Relaxed structures from a DFT study of Ga on Ge's site at the perfect screw dislocation in Ge (Fd-3m)

They can include metastable forms and reference structures, such as a clean host or a free molecule. Learned potentials proposed many of the starting structures, and made any amorphous part.

The defect in the dipole's cell (GaGe575, charge -1), relaxed in r2SCAN:
576
Lattice="21.2816 -19.7002 2.0054 20.7081 19.7002 -2.014 0 0 16.0607" pbc="T T T"
Ge 30.173 10.251 -1
Ge 27.839 9.478 -0.772
Ge 13.868 6.904 -0.659
Ge 13.873 9.363 -0.725
Ge 25.524 6.194 -0.56
Ge 16.19 10.206 -0.583
Ge 23.176 10.286 -0.565
Ge 25.487 13.59 -0.605
Ge 18.555 6.137 -0.487
Ge 20.869 6.982 -0.477
Ge 20.858 9.442 -0.522
Ge 16.187 12.667 -0.549
Ge 23.166 12.748 -0.513
Ge 18.502 13.509 -0.471
Ge 18.588 3.68 -0.341
Ge 18.475 15.968 -0.336
Ge 20.781 16.824 -0.312
Ge 20.716 19.28 -0.056
Ge 14.191 -0.476 0.05
Ge 16.449 0.379 -0.032
Ge 40.808 0.406 0.004
Ge 5.837 0.472 0.086
Ge 30.082 0.557 0.278
Ge 25.754 -3.662 0.41
Ge 14.115 -2.94 0.374
Ge 5.715 2.921 0.374
Ge 36.052 3.609 0.406
Ga 33.761 2.756 0.543
Ge 28.072 -2.813 0.554
Ge 8.047 3.671 0.629
Ge 11.826 -6.297 0.749
Ge 11.836 -3.877 0.668
Ge 8.047 6.151 0.732
Ge 30.463 -6.97 0.87
Ge 31.357 6.964 0.885
Ge 10.361 9.421 1.01
Ge 31.357 9.425 0.955
Ge 9.471 -6.989 1.086
Ge 10.361 6.954 1.091
Ge 32.778 -6.165 1.228
Ge 29.001 6.274 1.218
Ge 12.698 10.195 1.236
Ge 32.779 -3.686 1.324
Ge 28.993 3.853 1.299
Ge 26.679 10.288 1.288
Ge 26.674 12.757 1.349
Ge 7.063 -2.774 1.44
Ge 12.754 2.798 1.405
Ge 15.052 6.107 1.398
Ge 17.363 9.401 1.442
Ge 24.351 9.471 1.425
Ge 15.015 13.482 1.448
Ge 22.043 6.167 1.539
Ge 17.372 6.942 1.493
Ge 24.359 7.011 1.459
Ge 19.68 10.244 1.485
Ge 19.668 12.702 1.53
Ge 21.982 13.547 1.52
Ge 4.748 -3.641 1.564
Ge 35.113 -2.934 1.589
Ge 26.712 2.923 1.59
Ge 15.072 3.645 1.551
Ge 10.754 -0.568 1.674
Ge 19.762 2.856 1.703
Ge 22.068 3.707 1.679
Ge 21.948 16.005 1.664
Ge 34.971 -0.484 1.843
Ge 26.638 0.458 1.913
Ge 17.542 -0.455 2.037
Ge 24.38 -0.396 1.995
Ge 2.29 0.44 1.989
Ge 12.971 0.369 1.964
Ge 19.844 0.402 1.983
Ge 37.292 0.381 1.981
Ge 6.973 -0.34 2.116
Ge 20.039 -16.838 2.274
Ge 22.345 -15.985 2.297
Ge 22.238 -3.698 2.304
Ge 17.595 -2.912 2.278
Ge 24.544 -2.843 2.347
Ge 37.268 2.836 2.345
Ge 22.32 -13.526 2.434
Ge 19.956 -7.001 2.439
Ge 22.269 -6.155 2.449
Ge 15.287 -3.758 2.383
Ge 4.545 3.741 2.388
Ge 17.653 -12.763 2.478
Ge 24.634 -12.685 2.511
Ge 17.65 -10.304 2.53
Ge 24.634 -10.224 2.544
Ge 19.966 -9.459 2.485
Ge 15.3 -6.215 2.524
Ge 15.345 -13.627 2.571
Ge 26.957 -6.92 2.62
Ge 10.625 -2.893 2.615
Ge 32.54 3.629 2.629
Ge 12.984 -9.502 2.737
Ge 26.951 -9.379 2.685
Ge 12.987 -7.051 2.742
Ge 29.313 -3.649 2.69
Ge 29.295 -6.123 2.812
Ge 9.201 3.007 2.763
Ge 32.536 6.09 2.819
Ge 30.102 0.609 2.924
Ge 9.103 0.597 3.048
Ge 30.176 10.264 3.02
Ge 33.983 -7.052 3.233
Ge 8.299 -6.13 3.165
Ge 30.206 3.019 3.23
Ge 11.55 6.114 3.17
Ge 8.315 -3.655 3.284
Ge 11.553 3.643 3.315
Ge 27.847 7.017 3.289
Ge 13.865 9.399 3.298
Ge 27.845 9.477 3.275
Ge 31.625 -2.884 3.352
Ge 13.874 6.933 3.364
Ge 16.192 10.213 3.434
Ge 23.173 10.277 3.448
Ge 25.484 13.577 3.397
Ge 18.548 6.129 3.525
Ge 25.525 6.2 3.465
Ge 20.864 6.975 3.534
Ge 20.855 9.435 3.49
Ge 16.182 12.671 3.467
Ge 23.165 12.737 3.498
Ge 18.496 13.517 3.546
Ge 36.283 -3.761 3.588
Ge 3.544 -2.837 3.633
Ge 16.264 2.817 3.618
Ge 25.542 3.741 3.592
Ge 38.589 -2.91 3.694
Ge 23.238 2.893 3.71
Ge 18.577 3.669 3.669
Ge 18.469 15.978 3.683
Ge 20.775 16.827 3.709
Ge 38.53 -0.45 3.929
Ge 27.978 -0.336 3.865
Ge 3.378 -0.392 3.986
Ge 21.007 -0.422 4.022
Ge 16.31 0.37 3.989
Ge 23.29 0.438 3.991
Ge 33.972 0.387 3.994
Ge 40.833 0.402 3.99
Ge 20.692 19.281 3.988
Ge 13.99 -0.491 4.099
Ge 5.637 0.46 4.068
Ge 23.522 -16.807 4.277
Ge 18.871 -16.031 4.327
Ge 18.764 -3.733 4.303
Ge 21.07 -2.878 4.279
Ge 31.759 -0.558 4.291
Ge 18.788 -6.192 4.44
Ge 25.747 -3.639 4.422
Ge 14.112 -2.94 4.388
Ge 5.713 2.923 4.391
Ge 36.06 3.639 4.419
Ge 18.833 -13.569 4.461
Ge 25.808 -13.501 4.521
Ge 21.148 -12.721 4.453
Ge 21.141 -10.26 4.494
Ge 23.46 -9.416 4.536
Ge 16.474 -7.034 4.519
Ge 23.454 -6.954 4.483
Ge 28.063 -2.773 4.538
Ge 14.158 -12.799 4.62
Ge 16.475 -9.494 4.552
Ge 25.774 -6.107 4.58
Ge 11.779 -3.69 4.644
Ge 33.726 2.818 4.561
Ge 28.129 -12.686 4.695
Ge 14.161 -10.343 4.693
Ge 28.13 -10.228 4.709
Ge 11.781 -6.17 4.749
Ge 7.993 3.86 4.685
Ge 8.002 6.281 4.763
Ge 30.468 -6.982 4.89
Ge 31.357 6.955 4.883
Ge 30.459 -9.443 4.964
Ge 10.366 9.431 5.026
Ge 31.353 9.418 4.967
Ge 9.465 -6.969 5.112
Ge 10.357 6.97 5.099
Ge 32.823 -6.291 5.225
Ge 29.042 6.151 5.249
Ge 32.832 -3.87 5.3
Ge 12.694 10.214 5.281
Ge 26.659 10.314 5.301
Ge 7.074 -2.816 5.421
Ge 29.04 3.67 5.351
Ge 15.051 6.09 5.411
Ge 24.344 9.471 5.442
Ge 26.657 12.77 5.369
Ge 12.764 2.759 5.452
Ge 17.371 6.934 5.509
Ge 24.349 7.011 5.476
Ge 17.365 9.396 5.456
Ge 19.683 10.241 5.498
Ge 19.673 12.703 5.54
Ge 15.016 13.488 5.469
Ge 21.99 13.55 5.531
Ge 4.755 -3.662 5.565
Ge 35.112 -2.933 5.595
Ge 26.71 2.923 5.609
Ge 15.08 3.622 5.569
Ge 22.034 6.171 5.553
Ge 9.072 0.551 5.689
Ge 19.754 2.857 5.714
Ge 22.059 3.712 5.69
Ge 21.96 16.011 5.675
Ge 35.182 -0.467 5.912
Ge 26.836 0.473 5.894
Ge 17.536 -0.458 6.002
Ge 6.856 -0.388 5.98
Ge 24.517 -0.388 6.004
Ge 19.819 0.402 5.971
Ge 37.442 0.378 6.003
Ge 12.854 0.324 6.128
Ge 2.286 0.437 6.057
Ge 20.055 -16.843 6.289
Ge 22.359 -15.994 6.312
Ge 22.248 -3.689 6.323
Ge 17.586 -2.913 6.284
Ge 22.328 -13.534 6.447
Ge 15.282 -3.763 6.402
Ge 24.561 -2.835 6.373
Ge 37.271 2.823 6.355
Ge 4.544 3.741 6.402
Ge 17.654 -12.759 6.494
Ge 24.642 -12.69 6.526
Ge 17.649 -10.299 6.545
Ge 19.967 -9.455 6.502
Ge 19.96 -6.996 6.459
Ge 15.299 -6.221 6.53
Ge 22.276 -6.149 6.467
Ge 15.335 -13.6 6.594
Ge 24.634 -10.231 6.559
Ge 26.952 -6.949 6.627
Ge 9.203 2.874 6.63
Ge 12.977 -9.5 6.719
Ge 26.959 -9.415 6.693
Ge 12.977 -7.04 6.706
Ge 29.273 -3.657 6.675
Ge 32.513 3.635 6.71
Ge 29.275 -6.128 6.821
Ge 10.627 -3.022 6.778
Ge 32.52 6.111 6.832
Ge 31.721 -0.607 6.936
Ge 30.172 10.254 7.03
Ge 10.726 -0.612 7.063
Ge 8.278 -6.126 7.19
Ge 31.626 -3.017 7.223
Ge 11.53 6.109 7.177
Ge 33.976 -7.028 7.299
Ge 8.275 -3.657 7.333
Ge 11.513 3.636 7.298
Ge 27.836 7.029 7.254
Ge 13.873 9.363 7.305
Ge 27.837 9.48 7.26
Ge 30.199 2.88 7.382
Ge 13.868 6.904 7.37
Ge 16.19 10.206 7.446
Ge 25.487 13.591 7.425
Ge 18.555 6.137 7.543
Ge 25.523 6.195 7.472
Ge 20.858 9.442 7.509
Ge 23.175 10.286 7.465
Ge 16.188 12.666 7.479
Ge 23.166 12.748 7.517
Ge 36.276 -3.754 7.6
Ge 3.566 -2.841 7.638
Ge 16.281 2.825 7.644
Ge 25.535 3.737 7.613
Ge 20.869 6.982 7.554
Ge 18.502 13.509 7.558
Ge 38.582 -2.908 7.719
Ge 23.228 2.892 7.716
Ge 18.586 3.679 7.689
Ge 18.475 15.968 7.694
Ge 20.782 16.823 7.718
Ge 33.852 0.327 7.87
Ge 38.527 -0.454 8.002
Ge 3.519 -0.392 8.008
Ge 20.982 -0.422 8.01
Ge 27.856 -0.384 8.03
Ge 16.448 0.378 7.998
Ge 23.283 0.435 7.957
Ge 40.81 0.405 8.033
Ge 20.716 19.279 7.975
Ge 14.19 -0.476 8.08
Ge 5.838 0.472 8.116
Ge 23.519 -16.805 8.306
Ge 18.87 -16.023 8.328
Ge 18.756 -3.728 8.315
Ge 21.062 -2.877 8.29
Ge 30.073 0.553 8.321
Ge 25.753 -3.662 8.441
Ge 14.115 -2.94 8.404
Ge 5.718 2.921 8.405
Ge 36.072 3.62 8.431
Ge 18.838 -13.566 8.473
Ge 25.811 -13.501 8.546
Ge 21.152 -12.722 8.463
Ge 21.142 -10.263 8.507
Ge 23.459 -9.42 8.55
Ge 16.464 -7.033 8.535
Ge 23.452 -6.961 8.499
Ge 18.78 -6.188 8.454
Ge 14.146 -12.78 8.644
Ge 16.47 -9.493 8.569
Ge 25.772 -6.124 8.593
Ge 28.071 -2.814 8.586
Ge 33.755 2.76 8.557
Ge 14.143 -10.311 8.707
Ge 11.835 -3.877 8.699
Ge 8.05 3.671 8.66
Ge 28.124 -12.664 8.762
Ge 28.127 -10.21 8.755
Ge 11.825 -6.297 8.778
Ge 8.047 6.15 8.763
Ge 30.463 -6.968 8.9
Ge 31.352 6.969 8.912
Ge 30.464 -9.436 8.981
Ge 10.361 9.421 9.04
Ge 31.356 9.431 8.985
Ge 9.471 -6.986 9.117
Ge 10.361 6.953 9.121
Ge 28.997 6.278 9.249
Ge 32.778 -6.164 9.257
Ge 28.99 3.857 9.331
Ge 12.698 10.194 9.265
Ge 26.676 10.29 9.319
Ge 32.776 -3.684 9.358
Ge 12.754 2.798 9.435
Ge 15.052 6.107 9.428
Ge 26.673 12.759 9.38
Ge 7.063 -2.773 9.47
Ge 17.372 6.942 9.523
Ge 24.357 7.012 9.49
Ge 17.363 9.402 9.472
Ge 24.349 9.472 9.455
Ge 19.68 10.244 9.515
Ge 15.014 13.482 9.473
Ge 21.982 13.547 9.55
Ge 4.749 -3.641 9.595
Ge 35.109 -2.934 9.615
Ge 26.709 2.922 9.623
Ge 15.072 3.645 9.581
Ge 22.042 6.167 9.569
Ge 19.668 12.703 9.56
Ge 10.754 -0.567 9.704
Ge 19.76 2.856 9.732
Ge 22.065 3.707 9.709
Ge 21.948 16.005 9.695
Ge 34.979 -0.485 9.907
Ge 26.636 0.457 9.946
Ge 24.378 -0.397 10.026
Ge 2.29 0.439 10.018
Ge 12.971 0.37 9.994
Ge 19.843 0.402 10.013
Ge 37.3 0.375 10.015
Ge 17.542 -0.455 10.067
Ge 6.973 -0.339 10.146
Ge 20.037 -16.839 10.305
Ge 22.344 -15.985 10.328
Ge 22.237 -3.7 10.334
Ge 17.594 -2.913 10.309
Ge 15.287 -3.758 10.414
Ge 24.542 -2.844 10.378
Ge 37.25 2.824 10.393
Ge 4.545 3.741 10.417
Ge 22.319 -13.527 10.464
Ge 17.653 -12.77 10.508
Ge 24.634 -12.686 10.541
Ge 19.963 -9.464 10.515
Ge 19.953 -7.003 10.47
Ge 22.268 -6.158 10.48
Ge 15.331 -13.611 10.601
Ge 17.645 -10.308 10.559
Ge 24.633 -10.225 10.575
Ge 15.299 -6.215 10.554
Ge 10.625 -2.892 10.645
Ge 26.95 -9.38 10.715
Ge 26.956 -6.921 10.65
Ge 29.312 -3.651 10.722
Ge 32.555 3.634 10.696
Ge 12.984 -9.5 10.768
Ge 12.987 -7.049 10.773
Ge 29.294 -6.124 10.843
Ge 9.202 3.007 10.794
Ge 32.541 6.106 10.839
Ge 30.103 0.595 10.965
Ge 30.173 10.271 11.048
Ge 9.103 0.597 11.078
Ge 8.297 -6.126 11.194
Ge 11.55 6.115 11.201
Ge 33.982 -7.053 11.262
Ge 8.314 -3.652 11.314
Ge 30.2 3.006 11.252
Ge 11.554 3.644 11.345
Ge 27.845 7.019 11.322
Ge 13.865 9.4 11.328
Ge 27.843 9.479 11.305
Ge 31.623 -2.887 11.388
Ge 13.874 6.934 11.394
Ge 25.483 13.578 11.428
Ge 25.523 6.201 11.494
Ge 20.854 9.435 11.521
Ge 16.191 10.215 11.463
Ge 23.172 10.278 11.478
Ge 16.181 12.673 11.496
Ge 23.164 12.738 11.529
Ge 36.282 -3.761 11.617
Ge 16.264 2.817 11.648
Ge 25.538 3.742 11.623
Ge 18.547 6.13 11.555
Ge 20.863 6.976 11.565
Ge 18.495 13.518 11.576
Ge 38.588 -2.91 11.724
Ge 3.543 -2.836 11.663
Ge 23.234 2.893 11.738
Ge 18.576 3.67 11.7
Ge 18.468 15.978 11.715
Ge 20.774 16.828 11.739
Ge 27.973 -0.34 11.898
Ge 38.531 -0.451 11.969
Ge 3.378 -0.392 12.016
Ge 16.31 0.37 12.019
Ge 23.289 0.438 12.022
Ge 33.969 0.375 12.047
Ge 40.833 0.402 12.02
Ge 20.691 19.282 12.02
Ge 13.99 -0.491 12.13
Ge 21.006 -0.423 12.053
Ge 5.636 0.46 12.098
Ge 23.523 -16.807 12.306
Ge 18.764 -3.734 12.334
Ge 21.07 -2.878 12.31
Ge 31.754 -0.569 12.342
Ge 18.858 -16.031 12.35
Ge 14.112 -2.939 12.418
Ge 5.713 2.923 12.421
Ge 18.829 -13.57 12.495
Ge 21.146 -12.724 12.483
Ge 21.139 -10.262 12.525
Ge 16.474 -7.034 12.549
Ge 23.452 -6.956 12.513
Ge 18.788 -6.192 12.471
Ge 25.744 -3.641 12.452
Ge 36.06 3.634 12.471
Ge 25.807 -13.503 12.551
Ge 16.477 -9.494 12.585
Ge 23.458 -9.419 12.567
Ge 25.772 -6.109 12.611
Ge 28.06 -2.778 12.57
Ge 33.733 2.802 12.621
Ge 14.164 -12.794 12.661
Ge 28.129 -12.687 12.725
Ge 14.161 -10.337 12.726
Ge 28.129 -10.23 12.739
Ge 11.779 -3.689 12.675
Ge 7.992 3.86 12.716
Ge 11.78 -6.168 12.78
Ge 8.002 6.28 12.794
Ge 30.466 -6.985 12.922
Ge 31.356 6.96 12.916
Ge 30.458 -9.446 12.994
Ge 31.352 9.422 12.989
Ge 9.464 -6.964 13.141
Ge 10.357 6.969 13.13
Ge 10.365 9.43 13.057
Ge 32.822 -6.297 13.255
Ge 32.832 -3.878 13.332
Ge 29.043 6.148 13.276
Ge 12.694 10.213 13.312
Ge 26.659 10.314 13.333
Ge 29.044 3.668 13.387
Ge 15.051 6.091 13.442
Ge 26.657 12.771 13.399
Ge 7.073 -2.815 13.452
Ge 12.765 2.76 13.483
Ge 17.371 6.936 13.539
Ge 24.349 7.011 13.507
Ge 17.363 9.398 13.486
Ge 24.344 9.471 13.472
Ge 19.683 10.242 13.529
Ge 15.016 13.486 13.501
Ge 4.754 -3.661 13.596
Ge 35.114 -2.942 13.623
Ge 26.71 2.923 13.635
Ge 15.081 3.623 13.6
Ge 22.034 6.171 13.583
Ge 19.672 12.703 13.571
Ge 21.989 13.55 13.562
Ge 9.072 0.551 13.72
Ge 19.754 2.858 13.744
Ge 22.059 3.712 13.72
Ge 21.959 16.011 13.705
Ge 26.836 0.474 13.928
Ge 17.536 -0.458 14.032
Ge 35.181 -0.487 13.961
Ge 6.856 -0.387 14.011
Ge 24.517 -0.389 14.034
Ge 19.819 0.402 14.001
Ge 37.436 0.381 14.037
Ge 2.285 0.437 14.087
Ge 12.854 0.325 14.159
Ge 20.048 -16.844 14.315
Ge 22.353 -15.996 14.336
Ge 17.587 -2.913 14.315
Ge 15.283 -3.763 14.432
Ge 22.248 -3.69 14.353
Ge 24.561 -2.836 14.404
Ge 37.277 2.827 14.411
Ge 4.54 3.74 14.431
Ge 22.325 -13.536 14.478
Ge 17.652 -12.762 14.529
Ge 19.966 -9.457 14.534
Ge 19.959 -6.997 14.489
Ge 22.275 -6.15 14.497
Ge 15.333 -13.603 14.636
Ge 24.64 -12.693 14.555
Ge 17.648 -10.301 14.578
Ge 24.631 -10.235 14.589
Ge 15.3 -6.221 14.561
Ge 26.956 -9.42 14.723
Ge 12.978 -7.039 14.736
Ge 26.948 -6.955 14.658
Ge 29.269 -3.668 14.706
Ge 9.202 2.874 14.661
Ge 12.978 -9.5 14.753
Ge 10.627 -3.021 14.809
Ge 32.53 3.637 14.77
Ge 29.269 -6.136 14.852
Ge 32.511 6.103 14.856
Ge 31.74 -0.627 14.981
Ge 10.725 -0.612 15.093
Ge 8.277 -6.125 15.221
Ge 11.53 6.109 15.208
Ge 33.976 -7.03 15.33
Ge 31.616 -3.03 15.251
Ge 11.513 3.636 15.329
Ge 27.838 7.026 15.285
Ge 8.275 -3.656 15.363
Ge 30.212 2.889 15.409
Ge 36.276 -3.758 15.633
Ge 25.537 3.736 15.641
Ge 3.565 -2.84 15.669
Ge 16.282 2.825 15.675
Ge 23.229 2.892 15.745
Ge 38.58 -2.907 15.751
Ge 33.853 0.362 15.873
Ge 38.525 -0.453 16.034
Ge 3.518 -0.391 16.038
Ge 20.983 -0.422 16.04
Ge 23.284 0.435 15.987
Ge 27.863 -0.382 16.061
Ge 23.515 -16.805 16.333
Ge 18.757 -3.728 16.345
Ge 21.063 -2.876 16.32
Ge 18.871 -16.026 16.355
Ge 18.839 -13.567 16.507
Ge 21.151 -12.722 16.493
Ge 21.143 -10.263 16.538
Ge 23.452 -6.961 16.53
Ge 18.78 -6.188 16.485
Ge 25.809 -13.501 16.576
Ge 16.47 -9.493 16.602
Ge 23.459 -9.42 16.58
Ge 16.465 -7.034 16.566
Ge 25.772 -6.125 16.623
Ge 14.141 -12.786 16.687
Ge 14.145 -10.317 16.739
Ge 28.122 -12.665 16.793
Ge 28.126 -10.211 16.785
Ge 30.463 -9.437 17.012
